Relaxed structures from a DFT study of interstitial H in amorphous In2O3

They can include metastable forms and reference structures, such as a clean host or a free molecule. Learned potentials proposed many of the starting structures, and made any amorphous part.

A periodic cell (1 H, 72 In and 108 O atoms, charge +1), relaxed in r2SCAN:
181
Lattice="13.4364 0 0 0 13.4364 0 0 0 13.4364" pbc="T T T"
O 12.627 12.028 0.111
O 1.956 3.784 0.232
O 11.118 4.06 0.222
O 2.749 11.485 0.226
O 12.396 1.702 0.386
O 8.432 2.146 0.402
In 7.327 9.673 0.361
O 6.391 7.659 0.472
In 2.281 9.195 0.516
In 6.851 3.544 0.634
O 11.072 7.034 0.595
O 0.216 9.437 0.635
O 1.853 7.111 0.819
In 13.288 3.82 1.01
O 8.04 5.338 1.076
O 9.355 13.031 1.08
O 5.559 10.675 1.243
O 10.734 10.453 1.327
In 13.175 7.209 1.379
In 2.67 13.137 1.489
In 10.333 5.337 1.65
O 6.662 0.469 1.697
In 3.721 3.889 1.704
In 10.064 8.536 1.814
O 4.52 5.844 1.969
In 12.753 10.764 2.034
O 8.071 10.376 2.196
O 3.266 1.791 2.284
O 5.747 3.259 2.329
In 6.545 6.51 2.269
In 12.412 0.908 2.41
In 8.676 1.22 2.358
O 0.986 0.156 2.525
O 12.55 5.435 2.481
O 3.032 8.899 2.463
In 6.648 12.047 2.61
O 11.993 8.567 2.729
O 13.434 2.776 2.829
O 10.6 1.873 2.886
O 2.058 4.662 2.878
In 2.809 6.617 2.938
O 8.622 7.532 2.934
In 9.835 11.671 2.881
In 4.801 9.709 3.013
O 4.303 12.742 2.977
O 11.824 12.421 3.059
In 5.206 1.387 3.174
O 0.931 7.587 3.441
O 9.75 4.78 3.451
In 1.693 1.802 3.723
O 5.861 8.057 3.681
O 0.605 10.992 3.711
O 8.403 12.914 3.672
O 7.918 2.248 4.037
In 0.256 4.561 4.088
In 7.763 9.209 4.091
O 6.871 5.623 4.187
In 1.738 9.38 4.177
O 9.738 9.998 4.199
O 6.216 10.796 4.217
In 12.471 7.629 4.524
In 10.22 3.111 4.57
In 8.92 6.222 4.765
O 3.604 10.197 4.825
O 4.729 2.713 4.914
O 5.968 0.248 4.952
O 0.251 0.896 5.025
In 6.757 3.701 5.031
O 3.431 6.233 5.084
In 4.574 12.059 5.071
In 13.171 12.357 5.088
O 1.654 3.269 5.324
In 8.005 0.577 5.426
In 5.553 6.763 5.47
O 10.822 6.774 5.468
O 12.102 3.726 5.564
O 0.076 6.066 5.572
O 7.91 7.924 5.762
O 12.713 9.334 5.785
O 11.194 12.264 5.755
O 8.801 4.32 5.882
In 10.867 10.241 5.862
O 9.799 1.608 6.051
In 3.488 4.21 6.052
O 1.891 8.708 6.181
O 3.485 13.36 6.336
In 0.002 2.322 6.513
O 5.565 4.854 6.485
In 5.056 1.306 6.608
O 6.945 2.338 6.903
In 11.742 5.514 6.912
In 1.572 6.742 6.867
In 3.867 9.395 6.852
O 5.112 11.133 7.034
O 8.394 12.689 6.958
O 5.022 7.767 7.212
O 0.229 11.926 7.19
In 10.468 13.424 7.316
In 0.615 9.906 7.45
In 9.018 2.975 7.511
O 9.896 10.037 7.613
In 8.705 8.393 7.694
O 12.218 1.193 7.807
O 4.104 2.777 7.757
O 2.599 5.236 7.843
In 6.935 11.645 7.992
O 10.53 7.039 8.206
O 2.631 10.475 8.246
In 3.581 12.34 8.201
O 0.974 2.828 8.292
In 5.967 3.866 8.316
O 10.683 4.189 8.294
O 13.296 6.13 8.27
O 7.86 6.636 8.323
O 5.463 13.342 8.592
H 11.23 7.535 8.651
O 1.961 7.96 8.731
O 7.064 9.526 8.699
O 9.696 1.421 8.889
O 12.695 9.312 8.912
In 13.299 13.149 8.969
O 2.03 0.073 9.088
O 8.009 4.008 9.081
In 6.148 7.487 9.075
In 2.741 2.093 9.168
O 11.097 12.365 9.175
In 0.81 4.549 9.403
In 9.361 5.647 9.368
In 10.952 10.303 9.443
O 5.182 5.441 9.491
In 11.521 2.525 9.608
In 3.287 6.379 9.551
O 7.971 11.963 9.79
In 0.197 7.685 9.93
O 4.389 8.144 10.045
O 5.908 2.701 10.2
O 9.451 8.987 10.169
In 2.876 9.565 10.232
In 9.435 13.342 10.301
O 12.924 1.195 10.482
O 12.591 4.075 10.55
In 5.729 0.568 10.573
O 2.723 3.627 10.646
O 3.755 11.46 10.645
O 1.489 6.106 10.672
In 7.759 10.095 10.696
O 3.686 1.078 10.91
In 7.995 2.973 10.902
O 0.42 12.121 10.953
O 6.9 7.313 11.088
O 10.057 3 11.206
O 12.079 7.221 11.174
In 2.366 12.868 11.223
O 7.779 0.906 11.304
In 4.998 4.321 11.345
O 1.137 9.128 11.277
O 9.657 6.044 11.423
O 11.293 10.252 11.676
In 11.665 5.282 11.943
In 10.452 8.212 11.878
O 10.623 0.156 12.035
O 3.952 6.039 11.99
O 6.19 9.831 11.996
O 7.033 4.42 12.14
In 5.141 7.815 12.142
In 13.313 10.478 12.177
In 13.007 0.309 12.339
In 2.846 2.372 12.41
O 5.676 12.955 12.412
O 3.646 9.212 12.469
O 8.409 11.31 12.571
In 1.968 5.719 12.689
In 7.917 6.43 12.669
In 4.658 11.142 12.694
O 1.767 0.623 12.909
In 10.424 2.129 13.07
In 10.439 11.732 13.113
O 4.669 3.222 13.172
O 13.355 5.543 13.216
In 7.601 13.308 13.19
O 8.939 8.383 13.287

A periodic cell (1 H, 72 In and 108 O atoms, charge +1), relaxed in HSE06:
181
Lattice="13.4364 0 0 0 13.4364 0 0 0 13.4364" pbc="T T T"
O 12.613 12.044 0.095
O 1.929 3.789 0.208
O 11.12 4.06 0.218
O 2.793 11.475 0.32
O 12.38 1.695 0.378
O 8.472 2.15 0.441
In 7.335 9.658 0.362
O 6.403 7.659 0.477
O 11.081 7.011 0.627
In 2.292 9.218 0.561
O 0.24 9.488 0.648
In 6.922 3.552 0.658
O 1.834 7.136 0.819
In 13.3 3.827 1.014
O 8.043 5.356 1.077
O 9.343 13.007 1.079
O 10.751 10.444 1.331
O 5.579 10.658 1.256
In 13.185 7.2 1.407
In 2.69 13.141 1.523
O 6.684 0.438 1.69
In 3.719 3.877 1.656
In 10.363 5.323 1.664
In 10.093 8.524 1.803
O 4.525 5.827 1.927
In 12.763 10.776 2.044
O 8.087 10.36 2.19
O 3.27 1.789 2.298
O 5.729 3.228 2.251
In 6.531 6.502 2.265
In 12.413 0.901 2.388
In 8.692 1.195 2.366
O 0.988 0.164 2.515
O 12.573 5.419 2.487
O 3.056 8.881 2.488
In 6.67 12.028 2.602
O 12.012 8.546 2.736
O 13.43 2.77 2.822
O 2.06 4.664 2.839
O 10.606 1.833 2.925
In 2.835 6.6 2.932
O 8.672 7.535 2.941
In 9.845 11.659 2.875
In 4.823 9.694 3.021
O 11.827 12.421 3.046
O 4.322 12.762 2.991
In 5.229 1.389 3.16
O 9.755 4.747 3.439
O 0.954 7.579 3.465
In 1.688 1.811 3.71
O 5.904 8.057 3.668
O 8.416 12.899 3.671
O 0.582 10.96 3.755
O 7.881 2.226 4.021
In 0.283 4.564 4.085
In 7.794 9.196 4.08
O 6.893 5.616 4.176
In 1.757 9.367 4.193
O 9.741 10.027 4.223
O 6.23 10.787 4.203
In 12.485 7.626 4.538
In 10.238 3.099 4.575
In 8.942 6.21 4.74
O 3.616 10.201 4.828
O 4.76 2.741 4.89
O 5.972 0.258 4.951
In 6.781 3.705 5.048
O 3.545 6.211 4.987
O 0.326 0.878 5.06
In 4.603 12.058 5.063
In 13.203 12.36 5.12
O 1.673 3.286 5.295
In 8.003 0.565 5.411
O 10.846 6.719 5.443
In 5.591 6.763 5.468
O 12.111 3.713 5.561
O 0.08 6.056 5.579
O 7.938 7.911 5.751
O 12.699 9.293 5.829
O 11.236 12.257 5.784
O 8.81 4.304 5.868
In 10.883 10.246 5.87
O 9.775 1.609 6.049
In 3.505 4.263 6.012
O 1.904 8.697 6.2
O 3.52 13.363 6.326
In 0.008 2.325 6.502
O 5.589 4.859 6.49
In 5.04 1.348 6.557
In 3.887 9.402 6.845
O 6.927 2.347 6.915
In 11.734 5.49 6.91
In 1.478 6.761 6.942
O 5.128 11.143 7.018
O 8.387 12.698 6.954
O 5.064 7.798 7.194
O 0.252 11.902 7.208
In 10.462 13.433 7.307
In 8.997 2.973 7.506
In 0.628 9.892 7.474
O 9.908 10.001 7.605
O 4.093 2.783 7.735
In 8.669 8.406 7.689
O 12.219 1.188 7.79
O 2.638 5.301 7.782
In 6.926 11.676 8.006
O 10.505 7.027 8.19
In 3.585 12.35 8.17
O 0.953 2.879 8.257
In 5.94 3.868 8.321
O 10.659 4.184 8.286
O 13.271 6.095 8.299
O 2.671 10.472 8.256
O 7.843 6.675 8.374
H 11.21 7.533 8.607
O 5.453 13.299 8.646
O 1.904 7.975 8.749
O 7.052 9.547 8.722
O 9.694 1.422 8.877
O 12.684 9.314 8.919
In 13.278 13.15 8.961
O 2.021 0.081 9.05
In 2.708 2.104 9.114
O 7.996 4.012 9.074
In 6.123 7.504 9.101
O 11.086 12.366 9.159
In 9.348 5.647 9.357
In 10.945 10.313 9.429
In 0.766 4.522 9.478
O 5.142 5.426 9.503
In 3.258 6.371 9.54
In 11.491 2.528 9.607
O 8.007 11.976 9.775
In 0.177 7.703 9.964
O 4.348 8.127 10.05
O 5.896 2.722 10.211
O 9.433 9.035 10.182
In 2.869 9.573 10.248
In 9.437 13.365 10.301
O 12.879 1.19 10.47
In 5.7 0.59 10.594
O 2.557 3.599 10.591
O 12.522 4.083 10.57
O 1.479 6.12 10.681
In 7.75 10.149 10.702
O 3.711 11.45 10.714
O 3.665 1.109 10.866
In 7.979 2.965 10.884
O 0.415 12.14 10.947
O 6.825 7.229 11.118
O 10.022 2.962 11.2
O 12.066 7.24 11.204
In 2.353 12.905 11.171
O 7.758 0.909 11.313
O 1.124 9.162 11.27
In 5.05 4.364 11.377
O 9.649 6.053 11.407
O 11.3 10.26 11.674
In 10.435 8.242 11.847
O 10.594 0.149 12.038
In 11.655 5.314 11.973
O 3.933 6.03 12.005
O 6.196 9.819 12.002
O 7.057 4.39 12.168
In 5.118 7.808 12.169
In 13.311 10.501 12.182
In 13.009 0.317 12.329
In 2.798 2.397 12.353
O 5.681 12.935 12.402
O 3.643 9.204 12.506
O 8.41 11.303 12.579
In 1.956 5.739 12.702
In 7.926 6.438 12.675
In 4.653 11.136 12.716
O 1.761 0.629 12.861
In 10.426 2.132 13.055
O 4.603 3.228 13.115
In 10.44 11.729 13.117
O 13.351 5.55 13.228
In 7.599 13.289 13.183
O 8.954 8.373 13.279

A periodic cell (72 In and 108 O atoms), relaxed in r2SCAN:
180
Lattice="13.4364 0 0 0 13.4364 0 0 0 13.4364" pbc="T T T"
O 12.628 12.007 0.096
O 1.962 3.784 0.227
O 11.125 4.05 0.234
O 2.757 11.503 0.224
O 12.398 1.685 0.393
O 8.44 2.151 0.409
In 7.331 9.673 0.356
O 6.391 7.667 0.476
In 2.267 9.193 0.499
In 6.855 3.545 0.63
O 11.063 7.018 0.623
O 0.207 9.432 0.627
O 1.849 7.112 0.82
In 13.298 3.823 1.028
O 8.033 5.339 1.073
O 9.361 13.037 1.077
O 5.562 10.682 1.239
O 10.726 10.453 1.323
In 13.169 7.209 1.376
In 2.678 13.149 1.493
O 6.665 0.47 1.691
In 3.712 3.89 1.693
In 10.334 5.325 1.66
In 10.065 8.532 1.811
O 4.513 5.843 1.951
In 12.75 10.761 2.022
O 8.068 10.377 2.194
O 3.269 1.797 2.296
O 5.735 3.263 2.311
In 6.537 6.508 2.264
In 12.414 0.912 2.423
In 8.679 1.223 2.362
O 3.029 8.907 2.45
O 0.994 0.165 2.534
O 12.541 5.444 2.503
In 6.647 12.048 2.608
O 12 8.587 2.723
O 13.425 2.783 2.838
O 10.6 1.869 2.908
O 2.039 4.661 2.875
In 2.811 6.612 2.939
O 8.617 7.532 2.926
In 9.833 11.669 2.876
In 4.801 9.71 3.002
O 4.313 12.752 2.977
O 11.823 12.421 3.051
In 5.221 1.4 3.184
O 9.716 4.749 3.441
O 0.934 7.587 3.438
In 1.69 1.821 3.732
O 5.859 8.059 3.673
O 0.598 10.993 3.706
O 8.403 12.912 3.671
O 7.868 2.228 4.027
In 0.238 4.578 4.118
In 7.761 9.2 4.095
O 6.866 5.614 4.176
In 1.74 9.383 4.162
O 9.733 9.995 4.194
O 6.215 10.794 4.214
In 12.473 7.642 4.517
In 10.257 3.122 4.59
In 8.915 6.213 4.75
O 3.601 10.209 4.811
O 4.736 2.716 4.922
O 5.967 0.247 4.963
O 0.223 0.918 5.016
In 6.767 3.702 5.046
O 3.462 6.232 5.059
In 4.575 12.066 5.069
In 13.169 12.367 5.081
O 1.653 3.281 5.331
In 8.004 0.578 5.426
O 10.804 6.812 5.42
In 5.585 6.774 5.484
O 12.103 3.758 5.565
O 0.052 6.096 5.596
O 7.884 7.894 5.758
O 12.708 9.336 5.8
O 11.194 12.252 5.752
O 8.806 4.312 5.88
In 10.854 10.23 5.864
O 9.801 1.601 6.042
In 3.498 4.224 6.05
O 1.893 8.711 6.167
O 3.488 13.365 6.34
In 13.411 2.346 6.517
O 5.576 4.86 6.487
In 5.066 1.309 6.625
In 3.864 9.402 6.834
O 6.956 2.341 6.909
In 1.556 6.75 6.881
O 8.397 12.68 6.947
In 11.67 5.647 7.006
O 5.119 11.132 7.023
O 4.99 7.767 7.213
O 0.258 11.947 7.162
In 10.469 13.414 7.315
In 0.631 9.927 7.434
In 9.04 2.969 7.516
O 9.849 10.024 7.594
In 8.816 8.251 7.691
O 12.223 1.171 7.801
O 4.115 2.788 7.761
O 2.614 5.247 7.823
In 6.961 11.598 7.97
O 10.493 6.985 8.214
O 2.642 10.48 8.236
In 3.591 12.341 8.204
O 0.968 2.831 8.291
In 5.988 3.894 8.322
O 10.725 4.116 8.292
O 13.327 6.119 8.297
O 7.765 6.589 8.319
O 5.466 13.346 8.581
O 1.939 7.972 8.728
O 7.081 9.517 8.691
O 9.696 1.397 8.888
O 12.8 9.455 8.994
In 13.295 13.128 8.966
O 2.029 0.067 9.088
O 8.032 4.002 9.084
In 6.138 7.535 9.072
In 2.74 2.087 9.152
O 11.087 12.331 9.162
In 9.373 5.667 9.334
In 0.813 4.535 9.432
In 10.943 10.246 9.398
O 5.159 5.439 9.502
In 3.275 6.39 9.539
In 11.527 2.523 9.611
O 7.941 11.977 9.79
In 0.124 7.676 9.887
O 4.373 8.149 10.052
O 5.918 2.705 10.199
O 9.43 8.982 10.168
In 2.844 9.559 10.223
In 9.44 13.322 10.296
O 12.919 1.181 10.478
In 5.742 0.569 10.561
O 2.691 3.618 10.633
O 12.6 4.066 10.587
O 3.746 11.45 10.64
O 1.485 6.122 10.669
In 7.75 10.1 10.682
O 3.692 1.078 10.9
In 8.008 2.973 10.9
O 0.427 12.114 10.953
O 6.887 7.308 11.097
O 10.065 2.985 11.214
In 2.37 12.868 11.224
O 7.788 0.906 11.307
In 5.007 4.33 11.344
O 12.149 7.257 11.31
O 1.146 9.088 11.305
O 9.667 6.047 11.425
O 11.271 10.251 11.66
In 10.439 8.202 11.846
O 10.626 0.146 12.031
In 11.665 5.289 11.958
O 3.95 6.034 12.009
O 6.191 9.832 11.994
O 7.041 4.418 12.138
In 5.136 7.813 12.147
In 13.293 10.447 12.14
In 13.006 0.295 12.338
In 2.843 2.376 12.394
O 5.677 12.957 12.402
O 3.655 9.218 12.481
O 8.404 11.316 12.57
In 1.959 5.731 12.682
In 7.923 6.431 12.665
In 4.659 11.144 12.689
O 1.766 0.63 12.904
In 10.431 2.119 13.073
In 10.438 11.722 13.103
O 4.668 3.217 13.156
O 13.357 5.533 13.24
In 7.602 13.308 13.188
O 8.945 8.384 13.282

A periodic cell (72 In and 108 O atoms), relaxed in HSE06:
180
Lattice="13.4364 0 0 0 13.4364 0 0 0 13.4364" pbc="T T T"
O 12.614 12.023 0.077
O 1.933 3.79 0.209
O 11.134 4.05 0.227
O 2.808 11.506 0.32
O 12.375 1.672 0.388
In 7.337 9.656 0.358
O 8.492 2.166 0.458
O 6.403 7.663 0.482
In 2.283 9.22 0.551
O 0.237 9.486 0.638
In 6.938 3.557 0.655
O 11.075 6.992 0.652
O 1.832 7.138 0.825
In 13.313 3.837 1.037
O 8.042 5.364 1.074
O 9.36 13.016 1.076
O 10.745 10.443 1.324
O 5.576 10.655 1.252
In 13.181 7.2 1.405
In 3.713 3.873 1.643
In 2.73 13.149 1.557
O 6.692 0.429 1.668
In 10.361 5.309 1.67
In 10.095 8.52 1.796
O 4.511 5.83 1.912
In 12.76 10.776 2.028
O 5.713 3.252 2.219
O 8.082 10.36 2.186
O 3.302 1.787 2.328
In 6.516 6.494 2.26
In 12.419 0.905 2.401
In 8.695 1.197 2.374
O 1.01 0.179 2.518
O 12.565 5.427 2.512
O 3.053 8.892 2.479
In 6.655 12.027 2.601
O 12.021 8.565 2.727
O 13.421 2.775 2.832
O 2.043 4.659 2.842
In 2.833 6.594 2.933
O 8.673 7.531 2.931
In 9.839 11.659 2.861
O 10.6 1.823 2.968
In 4.825 9.69 3.018
O 11.829 12.422 3.034
O 4.364 12.766 3.002
In 5.303 1.426 3.199
O 9.719 4.695 3.421
O 0.957 7.578 3.465
In 1.697 1.835 3.714
O 5.905 8.053 3.662
O 0.582 10.969 3.743
O 8.411 12.893 3.666
O 7.677 2.146 3.968
In 0.272 4.583 4.12
In 7.796 9.186 4.082
O 6.888 5.602 4.165
In 1.754 9.373 4.178
O 9.738 10.025 4.212
O 6.233 10.777 4.206
In 12.483 7.638 4.532
In 10.333 3.125 4.606
In 8.937 6.191 4.714
O 3.61 10.209 4.816
O 4.763 2.74 4.917
O 5.96 0.232 5.008
O 0.299 0.904 5.041
O 3.57 6.211 4.972
In 6.789 3.704 5.072
In 4.596 12.058 5.073
In 13.2 12.376 5.106
O 1.678 3.298 5.305
In 7.991 0.554 5.408
O 10.831 6.734 5.389
In 5.622 6.774 5.482
O 12.141 3.743 5.561
O 0.059 6.092 5.607
O 7.921 7.873 5.741
O 8.817 4.275 5.844
O 12.689 9.305 5.831
O 11.232 12.258 5.769
In 10.869 10.251 5.867
O 9.759 1.605 6.014
In 3.52 4.27 6.015
O 1.897 8.707 6.186
O 3.505 13.365 6.337
In 0.003 2.342 6.51
O 5.602 4.869 6.497
In 5.048 1.338 6.598
In 3.873 9.408 6.833
O 6.936 2.355 6.931
In 1.48 6.767 6.946
O 8.392 12.686 6.946
In 11.663 5.641 7.02
O 5.122 11.138 7.02
O 5.032 7.802 7.192
O 0.267 11.926 7.177
In 10.46 13.43 7.298
In 9.013 2.966 7.506
In 0.634 9.917 7.453
O 9.864 9.991 7.58
O 4.103 2.793 7.75
In 8.802 8.25 7.677
O 12.222 1.17 7.774
O 2.655 5.31 7.763
In 6.944 11.632 7.986
O 10.453 6.958 8.188
O 2.666 10.477 8.246
In 3.584 12.35 8.179
O 0.951 2.88 8.265
In 5.959 3.898 8.333
O 10.7 4.107 8.273
O 13.306 6.096 8.332
O 7.745 6.635 8.37
O 5.451 13.313 8.625
O 1.899 7.98 8.744
O 7.061 9.551 8.722
O 9.691 1.4 8.866
O 12.775 9.439 8.98
In 13.268 13.135 8.956
O 2.014 0.079 9.055
In 2.708 2.101 9.11
O 8.019 4.008 9.076
In 6.118 7.578 9.095
O 11.074 12.338 9.139
In 9.348 5.667 9.331
In 10.937 10.264 9.383
In 0.764 4.514 9.503
O 5.119 5.418 9.522
In 3.252 6.378 9.529
In 11.492 2.533 9.603
O 7.971 11.997 9.779
In 0.115 7.692 9.915
O 4.336 8.135 10.058
O 5.912 2.723 10.21
O 9.414 9.034 10.174
In 2.837 9.565 10.236
In 9.441 13.349 10.292
O 12.862 1.178 10.462
In 5.714 0.592 10.579
O 2.538 3.59 10.59
O 12.525 4.081 10.602
O 1.481 6.131 10.68
In 7.742 10.155 10.69
O 3.699 11.44 10.701
O 3.673 1.105 10.857
In 7.988 2.966 10.884
O 0.417 12.133 10.941
O 6.818 7.237 11.124
O 10.027 2.947 11.203
In 2.354 12.904 11.174
O 7.768 0.912 11.321
O 12.124 7.272 11.313
O 1.127 9.125 11.286
In 5.052 4.369 11.381
O 9.656 6.058 11.413
O 11.28 10.259 11.656
In 10.423 8.232 11.811
O 10.595 0.138 12.029
In 11.658 5.326 11.989
O 3.936 6.03 12.032
O 6.196 9.822 12.002
In 13.293 10.473 12.145
O 7.062 4.391 12.168
In 5.113 7.808 12.173
In 13.008 0.304 12.325
In 2.791 2.396 12.342
O 5.685 12.931 12.383
O 3.648 9.213 12.516
O 8.407 11.305 12.578
In 1.952 5.753 12.698
In 7.929 6.444 12.67
In 4.653 11.138 12.706
O 1.744 0.641 12.841
In 10.435 2.122 13.053
O 4.594 3.218 13.096
In 10.442 11.72 13.104
In 7.602 13.282 13.18
O 13.357 5.546 13.252
O 8.963 8.376 13.273

A periodic cell (1 H, 72 In and 108 O atoms, charge +1), relaxed in r2SCAN:
181
Lattice="13.4364 0 0 0 13.4364 0 0 0 13.4364" pbc="T T T"
O 12.63 12.002 0.09
O 1.937 3.755 0.218
O 11.132 4.038 0.235
In 7.34 9.684 0.349
O 2.764 11.451 0.305
O 12.391 1.677 0.395
O 8.44 2.171 0.425
O 6.406 7.656 0.48
In 2.271 9.203 0.519
In 6.85 3.548 0.647
O 11.069 6.991 0.616
O 0.207 9.419 0.628
H 4.452 6.124 0.803
O 1.872 7.1 0.834
In 13.283 3.801 1.001
O 8.076 5.335 1.066
O 9.362 13.047 1.07
O 5.574 10.67 1.238
O 10.731 10.46 1.319
In 13.173 7.204 1.368
In 2.699 13.113 1.542
O 6.665 0.473 1.684
In 3.655 3.776 1.668
In 10.348 5.309 1.669
O 4.553 5.868 1.75
In 10.079 8.533 1.78
In 12.755 10.77 2.013
O 8.08 10.373 2.193
O 3.293 1.735 2.349
O 5.671 3.32 2.292
In 6.722 6.57 2.28
In 12.419 0.911 2.423
In 8.688 1.224 2.368
O 12.57 5.421 2.489
O 3.056 8.861 2.463
O 0.996 0.142 2.555
In 6.639 12.048 2.608
O 11.995 8.575 2.71
O 0.024 2.775 2.828
O 10.601 1.87 2.935
O 2.118 4.665 2.869
In 2.793 6.636 2.924
O 8.662 7.534 2.942
In 9.835 11.669 2.876
In 4.817 9.709 3.009
O 4.354 12.717 2.984
O 11.825 12.424 3.051
In 5.301 1.427 3.217
O 0.918 7.583 3.444
O 9.735 4.735 3.454
O 5.909 8.063 3.639
O 0.594 10.982 3.706
O 8.399 12.911 3.667
In 1.699 1.781 3.765
O 7.686 2.171 3.971
In 0.256 4.561 4.102
In 7.783 9.226 4.11
O 6.891 5.603 4.155
In 1.739 9.378 4.162
O 9.748 10.001 4.207
O 6.229 10.789 4.226
In 12.444 7.649 4.509
In 10.319 3.129 4.614
In 8.93 6.199 4.768
O 3.605 10.198 4.807
O 4.746 2.735 4.929
O 3.635 6.225 4.878
O 5.947 0.234 5.005
O 0.233 0.921 5.048
In 6.78 3.711 5.08
In 4.565 12.064 5.071
In 13.178 12.37 5.081
O 1.662 3.299 5.312
In 7.983 0.57 5.421
O 10.789 6.822 5.447
In 5.658 6.809 5.494
O 12.127 3.757 5.583
O 0.006 6.086 5.574
O 7.846 7.88 5.762
O 12.71 9.317 5.815
O 11.202 12.265 5.751
O 8.817 4.293 5.875
In 10.871 10.245 5.876
O 9.769 1.608 6.019
In 3.531 4.274 5.96
O 1.895 8.701 6.155
O 3.462 13.378 6.323
In 0.005 2.36 6.542
O 5.604 4.892 6.502
In 5.047 1.323 6.637
In 3.857 9.399 6.832
O 6.946 2.35 6.923
In 1.417 6.782 6.895
O 8.396 12.683 6.946
In 11.65 5.633 7.021
O 5.103 11.131 7.022
O 0.255 11.94 7.163
O 4.934 7.729 7.25
In 10.465 13.429 7.304
In 0.637 9.926 7.449
In 9.014 2.959 7.528
O 9.84 10.024 7.588
O 2.624 5.306 7.658
In 8.819 8.252 7.698
O 12.222 1.191 7.803
O 4.107 2.821 7.757
In 6.944 11.616 7.961
O 10.485 6.978 8.226
In 3.567 12.351 8.177
O 0.981 2.879 8.31
In 5.961 3.91 8.345
O 10.705 4.111 8.299
O 13.312 6.091 8.335
O 7.751 6.596 8.318
O 2.647 10.477 8.251
O 5.439 13.358 8.573
O 1.881 8.007 8.689
O 7.064 9.532 8.691
O 9.694 1.4 8.879
O 12.786 9.447 8.995
In 13.275 13.13 8.96
O 2.01 0.081 9.064
In 2.747 2.101 9.142
O 8.009 4.008 9.094
In 6.144 7.568 9.082
O 11.075 12.342 9.153
In 9.355 5.66 9.335
In 3.284 6.444 9.305
In 10.939 10.26 9.391
In 0.81 4.532 9.518
In 11.515 2.528 9.62
O 5.107 5.445 9.554
O 7.909 12.005 9.787
In 0.123 7.684 9.909
O 4.337 8.121 10.065
O 5.891 2.722 10.22
O 9.412 9 10.152
In 2.84 9.57 10.25
In 9.425 13.333 10.291
O 12.922 1.19 10.48
In 5.733 0.574 10.557
O 12.582 4.069 10.625
O 1.614 6.154 10.639
O 2.675 3.625 10.657
In 7.741 10.13 10.678
O 3.734 11.45 10.669
O 3.677 1.078 10.871
In 7.978 2.987 10.917
O 0.409 12.105 10.936
O 6.885 7.317 11.089
O 10.041 2.991 11.213
In 2.347 12.876 11.179
O 7.777 0.917 11.313
O 12.148 7.26 11.32
O 1.137 9.083 11.307
In 4.957 4.342 11.383
O 9.658 6.057 11.419
O 11.262 10.254 11.654
In 10.425 8.213 11.817
O 10.623 0.148 12.02
In 11.644 5.307 11.983
O 6.184 9.837 11.993
In 5.141 7.836 12.127
In 13.283 10.442 12.139
O 7.009 4.428 12.163
In 13.004 0.289 12.335
In 2.818 2.335 12.383
O 4.074 5.994 12.409
O 5.666 12.959 12.399
O 3.646 9.216 12.482
O 8.399 11.321 12.565
In 1.968 5.728 12.668
In 7.92 6.426 12.652
In 4.647 11.15 12.705
O 1.766 0.587 12.901
In 10.422 2.112 13.062
In 10.434 11.729 13.099
O 4.635 3.153 13.158
O 13.374 5.537 13.225
In 7.588 13.314 13.189
O 8.95 8.382 13.278
